Relaxed structures: P63mc CdS(10-10) on Fm-3m PbS(100)

3 cells of CdS(10-10) on 5 of PbS(100), with [1-210] along [011]; the film is strained by +3.6% and +1.3% in the plane and −2.4% along its normal. The learned potential PET-MAD placed the film on the substrate, for up to three pairs of terminations. DFT then relaxed up to 6 Å on each side of the interface, with the rest of the substrate held and the rest of the film rigid, and the same atoms of each slab alone.

The interface (36 Cd, 40 Pb and 76 S atoms), relaxed in r2SCAN+rVV10:
152
Lattice="4.2033 0 0 0 21.0166 0 0 0 56" pbc="T T F"
S 0.006 0.008 6.931
Pb 2.106 2.104 6.885
S 0.006 4.211 6.931
Pb 2.106 6.307 6.885
S 0.006 8.414 6.931
Pb 2.106 10.511 6.885
S 0.006 12.618 6.931
Pb 2.106 14.714 6.885
S 0.006 16.821 6.931
Pb 2.106 18.917 6.885
S 2.107 2.099 9.662
Pb 0.003 4.201 9.706
S 2.107 6.302 9.662
Pb 0.003 8.404 9.706
S 2.107 10.505 9.662
Pb 0.003 12.607 9.706
S 2.107 14.709 9.662
Pb 0.003 16.811 9.706
S 2.107 18.912 9.662
Pb 0.003 21.014 9.706
S 0 0 12.815
Pb 2.102 2.102 12.815
S 0 4.203 12.815
Pb 2.102 6.305 12.815
S 0 8.407 12.815
Pb 2.102 10.508 12.815
S 0 12.61 12.815
Pb 2.102 14.712 12.815
S 0 16.813 12.815
Pb 2.102 18.915 12.815
Pb 0 0 15.787
S 2.102 2.102 15.787
Pb 0 4.203 15.787
S 2.102 6.305 15.787
Pb 0 8.407 15.787
S 2.102 10.508 15.787
Pb 0 12.61 15.787
S 2.102 14.712 15.787
Pb 0 16.813 15.787
S 2.102 18.915 15.787
S 0 0 18.76
Pb 2.102 2.102 18.76
S 0 4.203 18.76
Pb 2.102 6.305 18.76
S 0 8.407 18.76
Pb 2.102 10.508 18.76
S 0 12.61 18.76
Pb 2.102 14.712 18.76
S 0 16.813 18.76
Pb 2.102 18.915 18.76
Pb 0 0 21.732
S 2.102 2.102 21.732
Pb 0 4.203 21.732
S 2.102 6.305 21.732
Pb 0 8.407 21.732
S 2.102 10.508 21.732
Pb 0 12.61 21.732
S 2.102 14.712 21.732
Pb 0 16.813 21.732
S 2.102 18.915 21.732
Pb 2.113 2.146 24.746
S 4.185 8.395 24.741
Pb 2.07 10.484 24.698
S 4.2 16.787 24.724
S 4.201 4.235 24.831
Pb 2.059 6.314 24.821
S 4.171 12.634 24.8
Pb 2.071 14.738 24.757
Pb 2.109 18.876 24.779
S 4.199 21.003 24.833
S 2.031 10.547 27.444
S 2.106 2.05 27.479
Pb 4.118 12.532 27.584
S 2.072 18.938 27.605
Pb 0.033 21.005 27.571
Pb 4.177 8.574 27.69
Pb 0.098 4.072 27.788
S 1.982 14.63 27.799
Pb 0.102 16.884 27.762
S 1.93 6.337 27.918
Cd 1.237 6.941 30.408
Cd 1.234 14.259 30.375
S 0.777 2.814 30.508
S 0.823 9.453 30.458
S 0.804 16.752 30.549
Cd 0.927 0.405 30.869
Cd 2.93 10.456 31.43
S 3.271 13.09 31.351
S 3.009 20.197 31.487
S 3.295 6.105 31.574
Cd 2.907 17.592 31.618
Cd 2.881 3.614 31.655
Cd 3.03 13.974 33.791
Cd 3.021 0.035 33.938
Cd 3.023 7.108 33.91
S 3.006 9.663 33.891
S 3.007 16.585 33.947
S 3.007 2.577 33.97
Cd 0.918 3.525 35.019
S 0.919 6.119 35.001
Cd 0.918 10.53 35.019
S 0.919 13.124 35.001
Cd 0.918 17.536 35.019
S 0.919 20.13 35.001
Cd 0.919 0.021 37.377
S 0.918 2.615 37.396
Cd 0.919 7.027 37.377
S 0.918 9.621 37.396
Cd 0.919 14.032 37.377
S 0.918 16.626 37.396
Cd 3.019 3.525 38.526
S 3.021 6.119 38.509
Cd 3.019 10.53 38.526
S 3.021 13.124 38.509
Cd 3.019 17.536 38.526
S 3.021 20.13 38.509
Cd 3.021 0.021 40.885
S 3.02 2.615 40.904
Cd 3.021 7.027 40.885
S 3.02 9.621 40.904
Cd 3.021 14.032 40.885
S 3.02 16.626 40.904
Cd 0.918 3.525 42.034
S 0.919 6.119 42.017
Cd 0.918 10.53 42.034
S 0.919 13.124 42.017
Cd 0.918 17.536 42.034
S 0.919 20.13 42.017
Cd 0.919 0.021 44.393
S 0.918 2.615 44.412
Cd 0.919 7.027 44.393
S 0.918 9.621 44.412
Cd 0.919 14.032 44.393
S 0.918 16.626 44.412
Cd 3.02 3.577 45.47
S 3.021 6.146 45.528
Cd 3.02 10.583 45.47
S 3.021 13.152 45.528
Cd 3.02 17.588 45.47
S 3.021 20.157 45.528
S 3.021 2.701 47.898
S 3.021 9.707 47.898
S 3.021 16.712 47.898
Cd 3.023 0.062 47.966
Cd 3.023 7.067 47.966
Cd 3.023 14.073 47.966
Cd 0.918 3.988 48.434
Cd 0.918 10.994 48.434
Cd 0.918 17.999 48.434
S 0.921 6.31 49.113
S 0.921 13.316 49.113
S 0.921 20.321 49.113

The strained slab of P63mc CdS(10-10) alone (36 Cd and 36 S atoms), relaxed in r2SCAN+rVV10:
72
Lattice="4.2033 0 0 0 21.0166 0 0 0 32" pbc="T T F"
S 0.903 2.782 6.597
S 0.904 9.787 6.596
S 0.903 16.794 6.598
Cd 0.9 0.46 7.273
Cd 0.901 7.464 7.271
Cd 0.9 14.472 7.273
Cd 3.005 3.543 7.738
Cd 3.006 10.547 7.738
Cd 3.005 17.553 7.739
S 3.003 6.183 7.807
S 3.003 13.186 7.807
S 3.003 20.193 7.807
Cd 3.003 0.055 10.233
S 3.002 2.624 10.179
Cd 3.003 7.061 10.233
S 3.002 9.629 10.179
Cd 3.003 14.066 10.232
S 3.001 16.634 10.179
Cd 0.899 3.505 11.31
S 0.901 6.099 11.292
Cd 0.899 10.51 11.31
S 0.901 13.104 11.292
Cd 0.899 17.516 11.31
S 0.901 20.11 11.292
Cd 0.901 0.001 13.668
S 0.9 2.595 13.687
Cd 0.901 7.007 13.668
S 0.9 9.601 13.687
Cd 0.901 14.012 13.668
S 0.9 16.606 13.687
Cd 3.001 3.505 14.817
S 3.003 6.099 14.8
Cd 3.001 10.51 14.817
S 3.003 13.104 14.8
Cd 3.001 17.516 14.817
S 3.003 20.11 14.8
Cd 3.003 0.001 17.176
S 3.002 2.595 17.195
Cd 3.003 7.007 17.176
S 3.002 9.601 17.195
Cd 3.003 14.012 17.176
S 3.002 16.606 17.195
Cd 0.899 3.505 18.325
S 0.901 6.099 18.308
Cd 0.899 10.51 18.325
S 0.901 13.104 18.308
Cd 0.899 17.516 18.325
S 0.901 20.11 18.308
Cd 0.901 0.001 20.684
S 0.9 2.595 20.703
Cd 0.901 7.007 20.684
S 0.9 9.601 20.703
Cd 0.901 14.012 20.684
S 0.9 16.606 20.703
Cd 3.002 3.557 21.761
S 3.003 6.126 21.819
Cd 3.002 10.563 21.761
S 3.003 13.132 21.819
Cd 3.002 17.569 21.761
S 3.003 20.137 21.819
S 3.002 2.682 24.189
S 3.002 9.687 24.189
S 3.002 16.692 24.189
Cd 3.005 0.042 24.257
Cd 3.005 7.047 24.257
Cd 3.005 14.053 24.257
Cd 0.9 3.968 24.724
Cd 0.9 10.974 24.724
Cd 0.9 17.979 24.724
S 0.903 6.29 25.404
S 0.903 13.296 25.404
S 0.903 20.301 25.404
